Relaxed surfaces of WN (Pm-3m)

Miller indices refer to the conventional cell with roughly a = 4.1 Å. A slab's termination, or an adsorbate's site, needn't be the most stable one. Unless it was free, the lattice is the bulk crystal's, which may come from another functional.

A (100) slab with N added as an adsorbate (N13W12), relaxed in RPBE with the first 12 atoms held:
25
Lattice="4.1375 4.1375 0 -4.1375 4.1375 0 0 0 20.9463" pbc="T T F"
N 0 2.069 6.182
N -2.069 4.138 6.182
N 2.069 4.138 6.182
N 0 6.206 6.182
W -2.069 2.069 6.291
W 2.069 2.069 6.291
N 0 0 8.189
W 0 2.069 8.189
W -2.069 4.138 8.189
N 0 4.138 8.189
W 2.069 4.138 8.189
W 0 6.206 8.189
W -2.068 2.07 10.363
N -0.006 2.07 10.401
W 2.07 2.07 10.404
N -2.068 4.132 10.401
N 2.07 4.146 10.399
N 0.009 6.208 10.399
W 0.069 2.071 12.337
W 2.071 4.074 12.335
W -2.066 4.206 12.337
W -0.064 6.209 12.335
N 0.002 0.002 12.75
N 0.003 4.14 12.749
N 2.071 2.071 13.343
